Relaxed surfaces of Lu10Li10O19 (P21/m)

Miller indices refer to the conventional cell with roughly a = 11.1 Å, b = 16.8 Å, c = 5.2 Å, beta = 90.0°. A slab's termination, or an adsorbate's site, needn't be the most stable one. Unless it was free, the lattice is the bulk crystal's, which may come from another functional.

A (001) slab (40 Li, 40 Lu and 76 O atoms), relaxed in r2SCAN with the first 59 atoms held:
156
Lattice="10.8979 0 0 0 16.4828 0 0 0 27.3596" pbc="T T F"
Li 10.176 4.121 11.815
Li 10.123 0.816 11.892
Li 10.123 7.425 11.892
Li 10.073 10.606 11.938
Li 10.073 14.118 11.938
Lu 6.963 0.815 12.146
Lu 6.963 7.426 12.146
Lu 6.937 10.719 12.141
Lu 6.937 14.005 12.141
Lu 7.017 4.121 12.164
Lu 3.943 2.477 12.645
Lu 3.943 5.764 12.645
Lu 3.918 9.056 12.641
Lu 3.864 12.362 12.623
Lu 3.918 15.668 12.641
Li 0.807 2.365 12.848
Li 0.807 5.877 12.848
Li 0.758 9.057 12.895
Li 0.758 15.667 12.895
Li 0.705 12.362 12.971
O 7.714 2.446 13.37
O 7.714 5.795 13.37
O 7.726 9.081 13.354
O 7.687 12.362 13.361
O 7.726 15.643 13.354
O 5.14 10.717 13.64
O 5.14 14.007 13.64
O 5.169 0.82 13.651
O 10.612 0.8 13.746
O 5.185 4.121 13.656
O 5.169 7.422 13.651
O 10.612 7.441 13.746
O 10.595 10.713 13.786
O 10.595 14.011 13.786
O 2.296 2.472 14.039
O 2.296 5.769 14.039
O 2.275 9.051 14.037
O 2.275 15.673 14.037
O 2.266 12.362 14.079
Li 6.199 2.469 14.511
Li 6.199 5.772 14.511
Li 6.201 9.065 14.505
Li 6.149 12.362 14.487
Li 6.201 15.659 14.505
Lu 9.341 2.44 14.763
Lu 9.341 5.801 14.763
Lu 9.364 9.078 14.762
Lu 9.311 12.362 14.757
Lu 9.364 15.646 14.762
Lu 1.511 0.837 15.253
Lu 1.564 4.121 15.258
Lu 1.511 7.405 15.253
Lu 1.534 10.682 15.252
Lu 1.534 14.043 15.252
Li 4.674 0.824 15.51
Li 4.726 4.121 15.528
Li 4.674 7.418 15.51
Li 4.676 10.711 15.504
Li 4.676 14.014 15.504
Li 0.715 2.239 7.601
Li 0.715 6.003 7.601
Li 0.644 9.087 7.736
Li 0.644 15.637 7.736
Li 0.643 12.362 7.791
O 10.539 0.767 8.526
O 10.539 7.474 8.526
O 10.549 10.735 8.557
O 10.549 13.989 8.557
O 2.105 2.471 8.755
O 2.105 5.77 8.755
O 2.154 9.048 8.767
O 2.152 12.362 8.825
O 2.154 15.676 8.767
Lu 9.476 2.418 9.636
Lu 9.476 5.824 9.636
Lu 9.447 12.362 9.617
Lu 9.529 9.095 9.654
Lu 9.529 15.63 9.654
Lu 1.606 0.835 9.934
Lu 1.676 4.121 9.923
Lu 1.606 7.407 9.934
Lu 1.64 10.677 9.912
Lu 1.64 14.047 9.912
Li 4.798 0.83 10.359
Li 4.87 4.121 10.371
Li 4.798 7.411 10.359
Li 4.79 10.717 10.356
Li 4.79 14.007 10.356
O 8.57 0.806 10.677
O 8.614 4.121 10.655
O 8.57 7.435 10.677
O 8.576 10.725 10.71
O 8.576 13.999 10.71
O 0.19 2.457 11.003
O 0.19 5.784 11.003
O 0.188 9.057 11.069
O 0.188 15.667 11.069
O 5.728 2.472 11.197
O 5.728 5.769 11.197
O 5.691 9.065 11.187
O 5.672 12.362 11.188
O 5.691 15.66 11.187
O 3.179 0.842 11.409
O 3.229 4.121 11.383
O 3.179 7.399 11.409
O 3.174 10.696 11.408
O 3.174 14.028 11.408
O 8.64 0.811 15.999
O 8.64 4.121 15.961
O 8.64 7.43 15.999
O 8.643 10.719 16.011
O 8.643 14.005 16.011
O 0.252 2.493 16.184
O 0.252 5.748 16.184
O 0.249 9.023 16.22
O 0.249 15.701 16.22
O 5.654 2.475 16.346
O 5.654 5.766 16.346
O 5.64 9.052 16.342
O 5.607 12.362 16.336
O 5.64 15.672 16.342
O 3.122 0.842 16.717
O 3.145 4.121 16.726
O 3.122 7.399 16.717
O 3.149 10.679 16.653
O 3.149 14.045 16.653
Li 10.253 0.867 17.033
Li 10.262 4.121 16.979
Li 10.253 7.375 17.033
Li 10.156 10.441 17.198
Li 10.156 14.283 17.198
Lu 7.071 0.81 17.471
Lu 7.093 4.121 17.464
Lu 7.071 7.431 17.471
Lu 7.033 10.733 17.459
Lu 7.033 13.992 17.459
Lu 4.1 2.471 17.75
Lu 4.1 5.77 17.75
Lu 4.07 9.062 17.738
Lu 3.991 12.362 17.724
Lu 4.07 15.663 17.738
O 7.619 2.467 18.603
O 7.619 5.775 18.603
O 7.606 9.09 18.6
O 7.526 12.362 18.627
O 7.606 15.634 18.6
O 5.103 0.822 18.874
O 5.112 4.121 18.882
O 5.103 7.419 18.874
O 5.045 10.716 18.856
O 5.045 14.008 18.856
Li 6.024 12.362 19.642
Li 6.133 2.473 19.657
Li 6.133 5.769 19.657
Li 6.109 9.087 19.651
Li 6.109 15.637 19.651

A (110) slab (40 Li, 40 Lu and 76 O atoms), relaxed in r2SCAN:
156
Lattice="5.2283 0 0 -0.0119 19.7598 0 0 0 33.3088" pbc="T T F"
Li 2.626 0.762 7.228
Li 3.572 6.875 7.607
Lu 0.064 3.397 7.845
O 4.259 5.189 7.859
O 3.4 19.194 8.156
Li 0.504 13.693 8.341
O 1.276 15.488 8.442
Li 0.224 9.332 8.626
O 1.926 9.852 8.582
Lu 2.22 17.473 8.551
Lu 2.821 11.738 8.792
O 3.956 13.618 8.83
Li 4.706 15.512 8.787
O 4.299 7.944 8.945
O 1.257 4.263 9.297
O 4.24 2.461 9.41
Li 3.104 4.259 9.379
Lu 4.823 0.319 9.463
Lu 0.129 6.17 9.528
O 0.901 18.39 9.806
O 3.566 16.539 9.862
O 1.406 12.724 9.952
Lu 2.395 14.707 10.189
Lu 2.834 8.882 10.284
O 3.794 10.958 10.459
Li 4.779 12.771 10.459
O 1.641 7.128 10.674
O 4.188 5.131 10.879
O 1.167 1.305 11.076
Lu 0.298 3.353 11.13
Li 2.005 19.293 11.057
Li 3.004 1.718 11.248
Lu 4.946 17.379 11.344
O 3.894 19.437 11.367
O 0.946 15.59 11.578
O 3.568 13.675 11.749
O 1.419 9.825 11.931
Li 0.547 8.018 11.975
Lu 2.318 11.889 12.015
Li 4.778 10.215 12.093
Lu 2.836 6.132 12.217
O 3.896 8.153 12.279
O 1.61 4.337 12.508
O 4.166 2.457 12.585
Li 2.084 16.479 12.796
O 1.171 18.39 12.805
Lu 0.165 0.695 12.945
Lu 4.937 14.593 13.081
O 3.936 16.676 13.218
Li 3.018 18.653 13.195
O 0.945 12.823 13.363
O 3.609 10.988 13.494
O 1.381 7.121 13.726
Li 0.5 5.184 13.77
Lu 2.42 9.179 13.808
Lu 2.832 3.366 14.012
Li 4.744 7.372 14.065
O 3.861 5.42 14.152
O 1.577 1.59 14.312
O 4.152 19.464 14.455
Li 2.125 13.555 14.675
Lu 0.166 17.729 14.774
Lu 4.972 11.866 14.915
Li 3.132 15.847 14.992
O 3.97 13.913 15.053
O 1 10.095 15.188
O 3.629 8.209 15.34
O 1.36 4.375 15.544
Li 0.488 2.438 15.595
Lu 2.397 6.444 15.676
Lu 2.804 0.622 15.845
O 3.852 2.659 15.948
Li 4.721 4.624 15.884
O 1.562 18.611 16.126
O 4.223 16.706 16.282
Li 2.095 10.919 16.482
O 1.226 12.854 16.456
Lu 0.178 14.912 16.617
Lu 5.003 9.129 16.692
Li 3.086 13.122 16.827
O 3.954 11.188 16.853
O 0.958 7.336 17.026
O 3.618 5.431 17.183
O 1.341 1.623 17.361
Li 0.459 19.417 17.425
Lu 2.389 3.66 17.463
Lu 2.784 17.597 17.633
Li 4.704 1.844 17.714
O 3.82 19.667 17.765
O 1.551 15.832 17.969
O 4.181 13.946 18.121
Li 2.049 8.195 18.317
O 1.21 10.128 18.256
Lu 0.208 12.176 18.393
Lu 5.015 6.313 18.534
Li 3.056 10.486 18.634
O 1.029 4.577 18.854
O 3.616 2.691 18.997
Li 0.437 16.669 19.243
O 1.319 18.621 19.157
Lu 2.361 0.916 19.296
Lu 2.761 14.862 19.501
Li 4.681 18.858 19.539
O 3.8 16.921 19.583
O 1.572 13.053 19.814
O 4.236 11.219 19.946
Li 2.163 5.388 20.114
O 1.244 7.365 20.091
Lu 0.243 9.449 20.227
Lu 5.028 3.587 20.363
O 4.009 5.651 20.504
Li 3.096 7.563 20.513
O 1.027 1.825 20.724
O 3.571 19.704 20.801
O 1.285 15.888 21.03
Lu 2.345 17.91 21.092
Li 0.402 13.827 21.216
Lu 2.862 12.153 21.293
Li 4.634 16.023 21.334
O 3.762 14.217 21.378
O 1.612 10.367 21.56
O 4.235 8.451 21.731
O 1.287 4.604 21.942
Lu 0.235 6.663 21.965
Li 2.189 2.564 22.061
Lu 4.895 0.929 22.179
O 4.025 2.977 22.233
Li 3.176 4.749 22.252
O 0.993 18.911 22.43
O 3.54 16.913 22.635
O 1.386 13.084 22.85
Li 0.402 11.271 22.85
Lu 2.347 15.16 23.025
Lu 2.785 9.335 23.12
O 1.615 7.503 23.447
O 3.774 11.318 23.357
O 4.28 5.652 23.503
Lu 0.369 3.963 23.846
Lu 5.052 17.872 23.781
Li 2.089 0.023 23.93
O 0.953 1.821 23.899
O 3.936 0.018 24.012
O 0.882 16.097 24.364
Li 0.475 8.529 24.522
O 1.224 10.424 24.479
Lu 2.36 12.304 24.517
O 3.254 14.189 24.727
Li 4.956 14.709 24.682
Lu 2.961 6.568 24.758
O 3.905 8.553 24.867
Li 4.677 10.349 24.967
O 1.781 4.848 25.153
O 0.922 18.852 25.45
Lu 5.128 0.885 25.464
Li 1.609 17.167 25.701
Li 2.566 3.52 26.081
